Relaxed surfaces of U2Mn2C3 (C2/m)

Miller indices refer to the conventional cell with roughly a = 11.7 Å, b = 3.0 Å, c = 5.2 Å, beta = 117.0°. A slab's termination, or an adsorbate's site, needn't be the most stable one. Unless it was free, the lattice is the bulk crystal's, which may come from another functional.

A (31-1) slab (15 C, 10 Mn and 10 U atoms), relaxed in r2SCAN:
35
Lattice="6.0273 0 0 1.4735 5.9165 0 0 0 25.7258" pbc="T T F"
Mn 2.617 3.267 7.911
C 1.797 5.078 8.049
U 2.515 0.035 8.062
U 5.043 1.11 8.075
C 1.049 2.102 8.13
C 4.514 3.566 8.065
Mn 6.28 3.892 8.508
Mn 1.804 5.163 10.093
C 5.528 1.08 10.433
C 3.633 5.533 10.419
U 1.656 2.024 10.525
U 4.095 3.086 10.534
C 6.257 4.017 10.454
Mn 5.457 5.817 10.818
Mn 5.519 1.139 12.467
C 5.437 5.896 12.832
C 1.327 1.462 12.862
C 4.718 2.944 12.893
U 6.861 3.887 12.859
U 3.295 4.953 12.866
Mn 3.163 1.785 13.257
Mn 4.699 3.024 14.907
U 0.999 0.9 15.199
U 6.06 5.755 15.19
C 3.154 1.844 15.292
C 6.522 3.308 15.306
C 3.898 4.823 15.271
Mn 2.324 3.677 15.632
Mn 3.875 4.948 17.216
C 1.605 0.822 17.595
U 3.638 1.814 17.649
U 6.166 2.889 17.663
C 2.331 3.762 17.676
C 5.641 5.275 17.659
Mn 1.51 5.574 17.814

A (001) slab (9 C, 6 Mn and 6 U atoms), relaxed in r2SCAN:
21
Lattice="3.1183 0 0 1.5591 5.8193 0 0 0 27.8264" pbc="T T F"
Mn 1.559 4.577 7.684
C 3.118 3.389 7.963
U 1.559 1.585 8.201
C 3.118 0.014 9.224
U 3.118 4.237 10.297
C 1.559 2.309 10.432
Mn 3.118 1.13 10.775
Mn 1.559 2.334 12.404
C 3.118 1.157 12.745
U 3.118 5.058 12.825
C 1.559 3.464 13.913
U 3.118 1.869 15
C 3.118 5.77 15.081
Mn 1.559 4.593 15.421
Mn 3.118 5.797 17.051
C 1.559 4.618 17.393
U 3.118 2.69 17.528
C 1.559 1.094 18.601
U 1.559 5.342 19.624
C 3.118 3.538 19.863
Mn 1.559 2.351 20.141
